Relaxed structures from a DFT study of the Σ33 (118)[1-10] symmetric tilt grain boundary in fcc Al

They can include metastable forms and reference structures, such as a clean host or a free molecule. Learned potentials proposed many of the starting structures, and made any amorphous part.

One form of the boundary (Al150), relaxed in r2SCAN:
150
Lattice="2.8246 0 0 0 22.9476 0 0 0 37.4074" pbc="T T T"
Al 2.118 12.35 0.043
Al 0.706 2.248 0.185
Al 0.706 5.008 0.649
Al 2.118 15.158 0.572
Al 2.118 17.94 1.09
Al 0.706 7.79 1.167
Al 2.118 20.7 1.554
Al 0.706 10.598 1.696
Al 2.118 0.504 1.969
Al 0.706 13.416 2.247
Al 2.118 3.269 2.4
Al 0.706 16.206 2.802
Al 2.118 6.056 2.863
Al 0.706 18.976 3.326
Al 2.118 8.861 3.371
Al 0.706 21.718 3.783
Al 2.118 11.663 3.891
Al 0.706 1.506 4.156
Al 2.118 14.451 4.475
Al 0.706 4.329 4.589
Al 0.706 7.135 5.053
Al 2.118 17.25 5.054
Al 0.706 9.95 5.571
Al 2.118 20.022 5.593
Al 2.118 22.704 6.037
Al 0.706 12.648 6.113
Al 2.118 2.534 6.275
Al 0.706 15.47 6.71
Al 2.118 5.433 6.772
Al 2.118 8.283 7.217
Al 0.706 18.346 7.306
Al 2.118 10.884 7.928
Al 0.706 20.969 8.046
Al 0.706 0.813 8.19
Al 0.706 3.611 8.319
Al 2.118 13.587 8.274
Al 0.706 6.767 8.879
Al 2.118 16.661 8.867
Al 2.118 2.072 10.221
Al 2.118 4.878 10.221
Al 2.118 9.059 10.221
Al 0.706 11.773 10.221
Al 0.706 14.739 10.221
Al 2.118 19.29 10.221
Al 2.118 22.195 10.221
Al 0.706 6.767 11.564
Al 2.118 16.661 11.576
Al 0.706 3.611 12.124
Al 2.118 13.587 12.169
Al 0.706 0.813 12.253
Al 0.706 20.969 12.397
Al 2.118 10.884 12.515
Al 0.706 18.346 13.137
Al 2.118 8.283 13.226
Al 2.118 5.433 13.671
Al 0.706 15.47 13.733
Al 2.118 2.534 14.168
Al 0.706 12.648 14.33
Al 2.118 22.704 14.406
Al 0.706 9.95 14.872
Al 2.118 20.022 14.85
Al 0.706 7.135 15.39
Al 2.118 17.25 15.389
Al 0.706 4.329 15.854
Al 2.118 14.451 15.968
Al 0.706 1.506 16.287
Al 2.118 11.663 16.552
Al 0.706 21.718 16.66
Al 2.118 8.861 17.072
Al 0.706 18.976 17.117
Al 2.118 6.056 17.58
Al 0.706 16.206 17.641
Al 2.118 3.269 18.043
Al 0.706 13.416 18.196
Al 2.118 0.504 18.474
Al 0.706 10.598 18.747
Al 2.118 20.7 18.889
Al 0.706 7.79 19.276
Al 2.118 17.94 19.353
Al 0.706 5.008 19.794
Al 2.118 15.158 19.871
Al 0.706 2.248 20.257
Al 2.118 12.35 20.4
Al 0.706 22.444 20.672
Al 2.118 9.531 20.95
Al 0.706 19.679 21.104
Al 2.118 6.741 21.505
Al 0.706 16.891 21.567
Al 2.118 3.971 22.029
Al 0.706 14.087 22.075
Al 2.118 1.229 22.487
Al 0.706 11.284 22.594
Al 2.118 21.442 22.86
Al 0.706 8.496 23.178
Al 2.118 18.619 23.292
Al 0.706 5.698 23.758
Al 2.118 15.812 23.757
Al 0.706 2.925 24.297
Al 2.118 12.997 24.274
Al 0.706 0.244 24.74
Al 2.118 10.3 24.816
Al 0.706 20.414 24.979
Al 2.118 7.477 25.413
Al 0.706 17.514 25.475
Al 0.706 14.665 25.92
Al 2.118 4.601 26.009
Al 0.706 12.063 26.631
Al 2.118 1.979 26.75
Al 2.118 22.134 26.893
Al 0.706 9.361 26.978
Al 2.118 19.337 27.023
Al 0.706 6.287 27.571
Al 2.118 16.181 27.582
Al 0.706 0.752 28.925
Al 0.706 3.658 28.925
Al 2.118 8.208 28.925
Al 2.118 11.174 28.925
Al 0.706 13.889 28.925
Al 0.706 18.07 28.925
Al 0.706 20.875 28.925
Al 0.706 6.287 30.279
Al 2.118 16.181 30.268
Al 2.118 19.337 30.828
Al 0.706 9.361 30.873
Al 2.118 22.134 30.957
Al 2.118 1.979 31.1
Al 0.706 12.063 31.219
Al 2.118 4.601 31.841
Al 0.706 14.665 31.93
Al 2.118 7.477 32.437
Al 0.706 17.514 32.375
Al 0.706 20.414 32.872
Al 2.118 10.3 33.034
Al 0.706 0.244 33.11
Al 0.706 2.925 33.554
Al 2.118 12.997 33.576
Al 0.706 5.698 34.092
Al 2.118 15.812 34.094
Al 2.118 18.619 34.558
Al 0.706 8.496 34.672
Al 2.118 21.442 34.991
Al 0.706 11.284 35.256
Al 2.118 1.229 35.364
Al 2.118 3.971 35.821
Al 0.706 14.087 35.776
Al 2.118 6.741 36.345
Al 0.706 16.891 36.284
Al 0.706 19.679 36.746
Al 2.118 9.531 36.9
Al 0.706 22.444 37.178

One form of the boundary (Al150), relaxed in r2SCAN:
150
Lattice="2.8246 0 0 0 22.9476 0 0 0 37.5986" pbc="T T T"
Al 1.412 5.558 0.241
Al 0 18.426 0.475
Al 1.412 8.347 0.733
Al 0 21.193 0.955
Al 1.412 11.13 1.222
Al 0 1.043 1.478
Al 1.412 13.921 1.712
Al 0 3.829 1.984
Al 1.412 16.692 2.198
Al 0 6.596 2.447
Al 1.412 19.447 2.711
Al 0 9.399 2.955
Al 1.412 22.219 3.154
Al 0 12.199 3.434
Al 1.412 2.102 3.714
Al 0 14.995 3.94
Al 1.412 4.878 4.222
Al 0 17.686 4.456
Al 1.412 7.6 4.638
Al 0 20.478 4.935
Al 1.412 10.482 5.169
Al 0 0.301 5.321
Al 1.412 13.334 5.625
Al 0 3.202 5.971
Al 1.412 15.946 6.327
Al 0 5.847 6.548
Al 1.412 18.665 6.637
Al 0 8.634 6.73
Al 1.412 21.596 7.133
Al 0 11.8 7.298
Al 1.412 1.402 7.385
Al 1.412 4.133 8.648
Al 1.412 7.037 8.648
Al 1.412 9.89 8.648
Al 1.412 14.116 8.648
Al 0 16.848 8.648
Al 0 19.792 8.648
Al 1.412 1.402 9.911
Al 0 11.8 9.998
Al 1.412 21.596 10.163
Al 0 8.634 10.566
Al 0 5.847 10.748
Al 1.412 18.665 10.658
Al 1.412 15.946 10.969
Al 0 3.202 11.324
Al 1.412 13.334 11.671
Al 0 0.301 11.975
Al 1.412 10.482 12.127
Al 0 20.478 12.361
Al 1.412 7.6 12.657
Al 0 17.686 12.84
Al 1.412 4.878 13.074
Al 0 14.995 13.355
Al 1.412 2.102 13.581
Al 0 12.199 13.862
Al 1.412 22.219 14.142
Al 0 9.399 14.341
Al 1.412 19.447 14.585
Al 0 6.596 14.849
Al 1.412 16.692 15.098
Al 0 3.829 15.312
Al 1.412 13.921 15.583
Al 0 1.043 15.818
Al 1.412 11.13 16.074
Al 0 21.193 16.341
Al 1.412 8.347 16.563
Al 0 18.426 16.821
Al 1.412 5.558 17.055
Al 0 15.647 17.317
Al 1.412 2.784 17.536
Al 0 12.865 17.8
Al 1.412 0 18.048
Al 0 10.082 18.296
Al 1.412 20.164 18.559
Al 0 7.3 18.778
Al 1.412 17.39 19.04
Al 0 4.521 19.274
Al 1.412 14.601 19.532
Al 0 1.754 19.754
Al 1.412 11.817 20.021
Al 0 21.905 20.277
Al 1.412 9.026 20.512
Al 0 19.119 20.783
Al 1.412 6.256 20.997
Al 0 16.351 21.246
Al 1.412 3.501 21.51
Al 0 13.549 21.754
Al 1.412 0.728 21.953
Al 0 10.749 22.233
Al 1.412 20.845 22.514
Al 0 7.952 22.74
Al 1.412 18.07 23.021
Al 0 5.262 23.255
Al 1.412 15.348 23.438
Al 0 2.469 23.734
Al 1.412 12.466 23.968
Al 0 22.646 24.12
Al 1.412 9.614 24.425
Al 0 19.746 24.771
Al 1.412 7.001 25.126
Al 0 17.1 25.347
Al 1.412 4.282 25.437
Al 0 14.314 25.529
Al 1.412 1.352 25.933
Al 0 11.148 26.097
Al 1.412 21.545 26.185
Al 0 3.155 27.447
Al 0 6.1 27.447
Al 1.412 8.832 27.447
Al 1.412 13.057 27.447
Al 1.412 15.91 27.447
Al 1.412 18.814 27.447
Al 1.412 21.545 28.71
Al 0 11.148 28.798
Al 1.412 1.352 28.962
Al 0 14.314 29.365
Al 1.412 4.282 29.458
Al 0 17.1 29.547
Al 1.412 7.001 29.768
Al 0 19.746 30.124
Al 1.412 9.614 30.47
Al 0 22.646 30.774
Al 1.412 12.466 30.926
Al 0 2.469 31.16
Al 1.412 15.348 31.457
Al 0 5.262 31.639
Al 1.412 18.07 31.873
Al 0 7.952 32.155
Al 1.412 20.845 32.381
Al 0 10.749 32.661
Al 1.412 0.728 32.941
Al 0 13.549 33.14
Al 1.412 3.501 33.384
Al 0 16.351 33.648
Al 1.412 6.256 33.897
Al 0 19.119 34.111
Al 1.412 9.026 34.383
Al 0 21.905 34.617
Al 1.412 11.817 34.873
Al 0 1.754 35.14
Al 1.412 14.601 35.362
Al 0 4.521 35.62
Al 1.412 17.39 35.854
Al 0 7.3 36.116
Al 1.412 20.164 36.335
Al 0 10.082 36.599
Al 1.412 0 36.847
Al 0 12.865 37.095
Al 1.412 2.784 37.358
Al 0 15.647 37.578

One form of the boundary (Al150), relaxed in r2SCAN:
150
Lattice="2.8246 0 0 0 22.9476 0 0 0 37.5986" pbc="T T T"
Al 1.412 18.774 0.022
Al 0 8.69 0.242
Al 1.412 21.556 0.505
Al 0 11.474 0.753
Al 1.412 1.391 1.001
Al 0 14.258 1.264
Al 1.412 4.173 1.484
Al 0 17.032 1.746
Al 1.412 6.953 1.98
Al 0 19.82 2.238
Al 1.412 9.719 2.459
Al 0 22.604 2.726
Al 1.412 12.517 2.982
Al 0 2.448 3.217
Al 1.412 15.303 3.489
Al 0 5.218 3.703
Al 1.412 18.07 3.951
Al 0 7.973 4.215
Al 1.412 20.872 4.46
Al 0 10.745 4.659
Al 1.412 0.725 4.939
Al 0 13.576 5.219
Al 1.412 3.522 5.445
Al 0 16.351 5.727
Al 1.412 6.212 5.96
Al 0 19.073 6.143
Al 1.412 9.004 6.439
Al 0 21.956 6.674
Al 1.412 11.775 6.825
Al 0 1.86 7.13
Al 1.412 14.676 7.476
Al 0 4.473 7.832
Al 0 7.191 8.142
Al 1.412 17.321 8.053
Al 1.412 20.108 8.235
Al 0 10.122 8.638
Al 1.412 0.326 8.802
Al 0 12.876 8.89
Al 0 2.642 10.153
Al 1.412 5.374 10.153
Al 1.412 8.318 10.153
Al 0 15.607 10.153
Al 0 18.511 10.153
Al 0 21.364 10.153
Al 0 12.876 11.415
Al 1.412 0.326 11.503
Al 0 10.122 11.667
Al 1.412 20.108 12.07
Al 0 7.191 12.163
Al 1.412 17.321 12.252
Al 0 4.473 12.473
Al 1.412 14.676 12.829
Al 0 1.86 13.175
Al 1.412 11.775 13.48
Al 0 21.956 13.631
Al 1.412 9.004 13.866
Al 0 19.073 14.162
Al 1.412 6.212 14.345
Al 0 16.351 14.578
Al 1.412 3.522 14.86
Al 0 13.576 15.086
Al 1.412 0.725 15.366
Al 0 10.745 15.647
Al 1.412 20.872 15.845
Al 0 7.973 16.09
Al 1.412 18.07 16.354
Al 0 5.218 16.603
Al 1.412 15.303 16.816
Al 0 2.448 17.088
Al 1.412 12.517 17.323
Al 0 22.604 17.579
Al 1.412 9.719 17.846
Al 0 19.82 18.068
Al 1.412 6.953 18.325
Al 0 17.032 18.559
Al 1.412 4.173 18.821
Al 0 14.258 19.041
Al 1.412 1.391 19.304
Al 0 11.474 19.552
Al 1.412 21.556 19.8
Al 0 8.69 20.064
Al 1.412 18.774 20.283
Al 0 5.916 20.545
Al 1.412 15.995 20.779
Al 0 3.127 21.037
Al 1.412 13.228 21.259
Al 0 0.343 21.526
Al 1.412 10.431 21.782
Al 0 20.5 22.016
Al 1.412 7.645 22.288
Al 0 17.729 22.502
Al 1.412 4.878 22.751
Al 0 14.975 23.015
Al 1.412 2.075 23.259
Al 0 12.202 23.458
Al 1.412 22.223 23.738
Al 0 9.372 24.018
Al 1.412 19.426 24.244
Al 0 6.596 24.526
Al 1.412 16.735 24.76
Al 0 3.874 24.942
Al 1.412 13.943 25.239
Al 0 0.992 25.473
Al 1.412 11.173 25.625
Al 0 21.088 25.929
Al 1.412 8.272 26.276
Al 0 18.475 26.631
Al 1.412 5.626 26.852
Al 0 15.756 26.941
Al 1.412 2.84 27.034
Al 0 12.825 27.437
Al 1.412 22.621 27.602
Al 0 10.072 27.689
Al 0 1.583 28.952
Al 0 4.436 28.952
Al 0 7.341 28.952
Al 1.412 14.629 28.952
Al 1.412 17.573 28.952
Al 0 20.306 28.952
Al 0 10.072 30.215
Al 1.412 22.621 30.302
Al 0 12.825 30.466
Al 1.412 2.84 30.87
Al 0 15.756 30.962
Al 1.412 5.626 31.052
Al 0 18.475 31.273
Al 1.412 8.272 31.628
Al 0 21.088 31.975
Al 1.412 11.173 32.279
Al 0 0.992 32.431
Al 1.412 13.943 32.665
Al 0 3.874 32.961
Al 1.412 16.735 33.144
Al 0 6.596 33.378
Al 1.412 19.426 33.659
Al 0 9.372 33.885
Al 1.412 22.223 34.166
Al 0 12.202 34.446
Al 1.412 2.075 34.645
Al 0 14.975 34.889
Al 1.412 4.878 35.153
Al 0 17.729 35.402
Al 1.412 7.645 35.616
Al 0 20.5 35.887
Al 1.412 10.431 36.122
Al 0 0.343 36.378
Al 1.412 13.228 36.645
Al 0 3.127 36.867
Al 1.412 15.995 37.125
Al 0 5.916 37.359

One form of the boundary (Al150), relaxed in r2SCAN:
150
Lattice="2.8246 0 0 0 22.9476 0 0 0 37.4874" pbc="T T T"
Al 1.412 8.822 0.312
Al 0 21.727 0.438
Al 1.412 11.597 0.771
Al 0 1.558 0.992
Al 1.412 14.395 1.212
Al 0 4.319 1.526
Al 1.412 17.197 1.642
Al 0 7.098 2.067
Al 1.412 19.994 2.129
Al 0 9.86 2.533
Al 1.412 22.777 2.683
Al 0 12.638 2.952
Al 1.412 2.597 3.252
Al 0 15.451 3.366
Al 1.412 5.348 3.769
Al 0 18.254 3.812
Al 1.412 8.145 4.319
Al 0 21.024 4.346
Al 1.412 10.922 4.745
Al 0 0.868 4.95
Al 1.412 13.718 5.094
Al 0 3.629 5.527
Al 1.412 16.54 5.515
Al 0 6.343 5.993
Al 1.412 19.246 6.015
Al 0 9.242 6.581
Al 1.412 22.023 6.563
Al 0 12.052 6.912
Al 1.412 1.917 7.234
Al 0 14.876 7.19
Al 0 17.489 7.8
Al 1.412 4.567 7.892
Al 1.412 7.339 8.118
Al 0 20.179 8.189
Al 0 0.141 8.731
Al 1.412 10.545 8.83
Al 1.412 13.43 8.961
Al 0 2.807 9.854
Al 0 15.639 10.019
Al 0 5.676 10.09
Al 0 8.502 10.091
Al 1.412 18.273 10.091
Al 1.412 21.228 10.215
Al 0 12.26 10.894
Al 0 0.278 11.412
Al 1.412 10.055 11.809
Al 0 19.872 12.034
Al 1.412 7.176 12.083
Al 1.412 4.347 12.208
Al 0 17.158 12.335
Al 0 14.408 12.738
Al 1.412 1.743 13.117
Al 0 11.704 13.521
Al 1.412 21.789 13.515
Al 0 8.88 13.895
Al 0 6.076 14.201
Al 1.412 18.906 14.165
Al 1.412 16.15 14.552
Al 0 3.411 14.728
Al 1.412 13.455 15.1
Al 0 0.56 15.26
Al 1.412 10.629 15.643
Al 0 20.722 15.777
Al 1.412 7.827 16.03
Al 0 17.901 16.338
Al 1.412 5.081 16.467
Al 0 15.165 16.827
Al 1.412 2.293 16.951
Al 0 12.393 17.318
Al 1.412 22.442 17.492
Al 0 9.587 17.793
Al 1.412 19.663 18.018
Al 0 6.803 18.215
Al 1.412 16.886 18.571
Al 0 4.012 18.669
Al 1.412 14.125 19.056
Al 0 1.221 19.182
Al 1.412 11.35 19.515
Al 0 21.389 19.736
Al 1.412 8.552 19.955
Al 0 18.629 20.27
Al 1.412 5.75 20.385
Al 0 15.849 20.81
Al 1.412 2.954 20.873
Al 0 13.087 21.277
Al 1.412 0.17 21.427
Al 0 10.31 21.696
Al 1.412 20.351 21.996
Al 0 7.496 22.11
Al 1.412 17.599 22.513
Al 0 4.694 22.556
Al 0 1.923 23.089
Al 1.412 14.802 23.062
Al 1.412 12.025 23.489
Al 0 22.08 23.694
Al 1.412 9.229 23.838
Al 1.412 6.408 24.259
Al 0 19.318 24.271
Al 0 16.604 24.736
Al 1.412 3.701 24.759
Al 1.412 0.924 25.307
Al 0 13.706 25.324
Al 0 10.896 25.656
Al 0 8.072 25.934
Al 1.412 21.03 25.978
Al 0 5.459 26.544
Al 1.412 18.38 26.636
Al 0 2.768 26.933
Al 1.412 15.609 26.862
Al 0 22.807 27.475
Al 1.412 12.402 27.574
Al 1.412 9.518 27.705
Al 0 20.141 28.597
Al 1.412 4.675 28.834
Al 0 7.309 28.762
Al 0 14.445 28.835
Al 0 17.272 28.834
Al 1.412 1.719 28.958
Al 0 10.688 29.638
Al 0 22.67 30.155
Al 1.412 12.893 30.553
Al 0 3.076 30.777
Al 1.412 15.772 30.826
Al 1.412 18.601 30.951
Al 0 5.789 31.079
Al 0 8.54 31.482
Al 1.412 21.205 31.861
Al 1.412 1.158 32.259
Al 0 11.244 32.265
Al 0 14.067 32.638
Al 1.412 4.042 32.909
Al 0 16.872 32.945
Al 1.412 6.798 33.296
Al 0 19.536 33.472
Al 1.412 9.492 33.844
Al 0 22.387 34.004
Al 1.412 12.319 34.386
Al 0 2.226 34.521
Al 1.412 15.121 34.774
Al 0 5.047 35.082
Al 1.412 17.867 35.211
Al 0 7.783 35.571
Al 1.412 20.655 35.694
Al 0 10.554 36.061
Al 1.412 0.505 36.236
Al 0 13.361 36.537
Al 1.412 3.284 36.762
Al 0 16.145 36.959
Al 1.412 6.062 37.315
Al 0 18.936 37.412

One form of the boundary (Al150), relaxed in r2SCAN:
150
Lattice="2.8246 0 0 0 22.9476 0 0 0 37.6999" pbc="T T T"
Al 0.706 10.303 0.27
Al 2.118 0.248 0.446
Al 0.706 13.065 0.711
Al 2.118 3.039 0.976
Al 0.706 15.853 1.124
Al 2.118 5.832 1.53
Al 0.706 18.668 1.633
Al 2.118 8.586 2.056
Al 0.706 21.465 2.14
Al 2.118 11.32 2.505
Al 0.706 1.288 2.681
Al 2.118 14.105 2.885
Al 0.706 4.084 3.193
Al 2.118 16.904 3.288
Al 0.706 6.883 3.814
Al 2.118 19.765 3.845
Al 0.706 9.589 4.356
Al 2.118 22.469 4.4
Al 0.706 12.367 4.69
Al 2.118 2.329 4.885
Al 0.706 15.164 5.029
Al 2.118 5.114 5.409
Al 0.706 18.014 5.401
Al 2.118 7.853 6.228
Al 0.706 20.737 6.204
Al 0.706 0.574 6.558
Al 2.118 10.685 6.555
Al 2.118 13.464 6.828
Al 0.706 3.385 7.104
Al 2.118 16.376 7.095
Al 0.706 18.578 8.032
Al 2.118 5.585 8.08
Al 2.118 1.66 8.736
Al 0.706 11.897 8.8
Al 0.706 14.817 8.777
Al 2.118 9.276 8.919
Al 0.706 22.052 8.86
Al 0.706 7.011 9.876
Al 2.118 19.855 9.904
Al 0.706 3.917 10.085
Al 2.118 16.91 10.066
Al 2.118 13.851 10.81
Al 0.706 1.102 10.992
Al 2.118 11.141 11.122
Al 0.706 21.389 11.631
Al 2.118 8.495 11.694
Al 0.706 18.529 11.947
Al 2.118 5.664 11.96
Al 0.706 15.748 12.359
Al 2.118 2.938 12.527
Al 0.706 12.913 12.962
Al 2.118 0.163 13.244
Al 0.706 10.198 13.408
Al 2.118 20.252 13.731
Al 0.706 7.395 13.832
Al 2.118 17.467 14.153
Al 0.706 4.656 14.265
Al 2.118 14.706 14.633
Al 0.706 1.912 14.848
Al 2.118 11.928 15.169
Al 0.706 22.011 15.414
Al 2.118 9.148 15.595
Al 0.706 19.197 15.911
Al 2.118 6.371 16.046
Al 0.706 16.427 16.394
Al 2.118 3.62 16.544
Al 0.706 13.675 16.885
Al 2.118 0.82 17.075
Al 0.706 10.9 17.363
Al 2.118 20.953 17.612
Al 0.706 8.128 17.791
Al 2.118 18.158 18.131
Al 0.706 5.34 18.269
Al 2.118 15.396 18.642
Al 0.706 2.553 18.77
Al 2.118 12.645 19.12
Al 0.706 22.699 19.296
Al 2.118 9.882 19.561
Al 0.706 19.908 19.826
Al 2.118 7.094 19.974
Al 0.706 17.115 20.38
Al 2.118 4.279 20.483
Al 0.706 14.362 20.906
Al 2.118 1.483 20.99
Al 0.706 11.627 21.355
Al 2.118 21.66 21.531
Al 0.706 8.843 21.735
Al 2.118 18.864 22.043
Al 0.706 6.043 22.138
Al 0.706 3.183 22.695
Al 2.118 16.064 22.664
Al 0.706 0.479 23.25
Al 2.118 13.358 23.206
Al 2.118 10.581 23.54
Al 0.706 20.619 23.735
Al 2.118 7.783 23.879
Al 2.118 4.933 24.251
Al 0.706 17.834 24.259
Al 2.118 2.211 25.054
Al 0.706 15.094 25.078
Al 0.706 12.262 25.405
Al 2.118 22.373 25.408
Al 0.706 9.483 25.678
Al 0.706 6.571 25.945
Al 2.118 19.563 25.954
Al 2.118 4.37 26.882
Al 0.706 17.363 26.93
Al 2.118 8.131 27.627
Al 0.706 21.288 27.586
Al 2.118 0.896 27.71
Al 2.118 11.051 27.65
Al 0.706 13.671 27.769
Al 2.118 15.936 28.726
Al 0.706 3.093 28.754
Al 0.706 6.037 28.916
Al 2.118 19.031 28.935
Al 0.706 9.097 29.66
Al 2.118 21.845 29.842
Al 0.706 11.806 29.972
Al 2.118 1.559 30.481
Al 0.706 14.453 30.544
Al 2.118 4.418 30.797
Al 0.706 17.283 30.81
Al 2.118 7.2 31.209
Al 0.706 20.009 31.377
Al 2.118 10.034 31.812
Al 0.706 22.785 32.094
Al 2.118 12.749 32.258
Al 0.706 2.695 32.581
Al 2.118 15.553 32.682
Al 0.706 5.48 33.003
Al 2.118 18.292 33.115
Al 0.706 8.241 33.483
Al 2.118 21.035 33.698
Al 0.706 11.019 34.019
Al 2.118 0.936 34.264
Al 0.706 13.799 34.445
Al 2.118 3.751 34.761
Al 0.706 16.576 34.896
Al 2.118 6.52 35.244
Al 0.706 19.327 35.394
Al 2.118 9.273 35.735
Al 0.706 22.128 35.925
Al 2.118 12.048 36.213
Al 0.706 1.995 36.462
Al 2.118 14.819 36.641
Al 0.706 4.789 36.981
Al 2.118 17.608 37.118
Al 0.706 7.552 37.492
Al 2.118 20.394 37.62

The cleaved cell (Al150), relaxed in r2SCAN:
150
Lattice="2.8246 0 0 0 22.9476 0 0 0 50.5986" pbc="T T F"
Al 2.778 2.331 6.868
Al 1.366 12.428 7.112
Al 2.778 22.538 7.315
Al 1.366 9.698 7.566
Al 2.778 19.785 7.803
Al 1.366 6.935 8.049
Al 2.778 17.028 8.271
Al 1.365 4.166 8.433
Al 2.778 14.26 8.671
Al 1.365 1.336 9.08
Al 2.779 11.436 9.33
Al 1.365 21.527 9.547
Al 2.779 8.675 9.793
Al 1.365 18.755 10.029
Al 2.779 5.903 10.258
Al 1.366 15.99 10.486
Al 2.778 3.148 10.724
Al 1.366 13.24 10.972
Al 2.778 0.343 11.285
Al 1.367 10.433 11.529
Al 2.778 20.512 11.771
Al 1.367 7.651 12.002
Al 2.778 17.729 12.248
Al 1.366 4.872 12.484
Al 2.779 14.959 12.721
Al 1.366 2.1 12.971
Al 2.779 12.185 13.223
Al 1.365 22.244 13.502
Al 2.779 9.384 13.737
Al 1.365 19.46 13.988
Al 2.779 6.6 14.218
Al 1.366 16.685 14.464
Al 2.779 3.824 14.695
Al 1.367 13.912 14.941
Al 2.778 1.046 15.19
Al 1.367 11.126 15.43
Al 2.777 21.203 15.7
Al 1.368 8.34 15.939
Al 2.778 18.426 16.194
Al 1.367 5.558 16.423
Al 2.779 15.648 16.665
Al 1.366 2.784 16.899
Al 2.78 12.86 17.147
Al 1.365 22.944 17.407
Al 2.781 10.071 17.638
Al 1.365 20.152 17.902
Al 2.781 7.288 18.139
Al 1.366 17.375 18.392
Al 2.78 4.512 18.632
Al 1.367 14.594 18.87
Al 2.778 1.747 19.11
Al 1.369 11.807 19.357
Al 2.776 21.887 19.629
Al 1.369 9.018 19.859
Al 2.776 19.099 20.132
Al 1.369 6.245 20.355
Al 2.779 16.331 20.592
Al 1.368 3.487 20.857
Al 2.782 13.541 21.073
Al 1.363 0.713 21.291
Al 2.783 10.738 21.565
Al 1.361 20.824 21.854
Al 2.783 7.948 22.09
Al 1.363 18.044 22.364
Al 2.783 5.252 22.606
Al 1.37 15.321 22.795
Al 2.78 2.463 23.084
Al 1.372 12.471 23.27
Al 2.771 22.634 23.452
Al 1.372 9.618 23.766
Al 2.768 19.719 24.112
Al 1.373 7.008 24.462
Al 2.784 17.074 24.683
Al 1.372 4.289 24.785
Al 2.785 14.272 24.892
Al 1.37 1.341 25.269
Al 2.786 11.205 25.387
Al 1.348 21.529 25.507
Al 1.378 8.803 26.741
Al 2.788 3.142 26.778
Al 2.788 6.086 26.77
Al 1.376 13.039 26.846
Al 1.376 15.907 26.782
Al 1.372 18.798 26.781
Al 1.404 21.518 28.028
Al 2.791 11.042 28.074
Al 1.382 1.32 28.272
Al 2.791 14.355 28.712
Al 1.38 4.259 28.78
Al 2.792 17.11 28.889
Al 1.379 6.975 29.084
Al 2.808 19.742 29.466
Al 1.38 9.585 29.802
Al 2.805 22.621 30.09
Al 1.38 12.438 30.183
Al 2.796 2.439 30.468
Al 1.381 15.35 30.791
Al 2.794 5.237 30.953
Al 1.389 18.063 31.205
Al 2.793 7.918 31.46
Al 1.391 20.833 31.709
Al 2.794 10.736 31.951
Al 1.388 0.707 32.255
Al 2.795 13.526 32.425
Al 1.384 3.478 32.696
Al 2.797 16.339 32.986
Al 1.383 6.237 33.211
Al 2.8 19.105 33.443
Al 1.382 9.011 33.682
Al 2.8 21.891 33.932
Al 1.383 11.803 34.16
Al 2.798 1.742 34.431
Al 1.384 14.58 34.648
Al 2.796 4.506 34.92
Al 1.386 17.379 35.177
Al 2.796 7.288 35.409
Al 1.387 20.158 35.658
Al 2.796 10.06 35.879
Al 1.387 22.933 36.138
Al 2.796 12.84 36.366
Al 1.386 2.761 36.626
Al 2.797 15.625 36.855
Al 1.384 5.543 37.11
Al 2.798 18.433 37.373
Al 1.384 8.337 37.622
Al 2.799 21.203 37.866
Al 1.384 11.11 38.096
Al 2.798 1.024 38.36
Al 1.385 13.888 38.586
Al 2.798 3.813 38.846
Al 1.386 16.673 39.061
Al 2.797 6.59 39.315
Al 1.386 19.484 39.621
Al 2.797 9.385 39.861
Al 1.386 22.237 40.106
Al 2.797 12.137 40.328
Al 1.386 2.055 40.578
Al 2.798 14.908 40.805
Al 1.385 4.827 41.061
Al 2.798 17.672 41.26
Al 1.385 7.586 41.516
Al 2.798 20.502 41.917
Al 1.385 10.406 42.155
Al 2.798 0.324 42.325
Al 1.385 13.167 42.538
Al 2.798 3.085 42.811
Al 1.386 15.927 43.029
Al 2.798 5.844 43.286
Al 1.386 18.666 43.471
Al 2.797 8.579 43.73
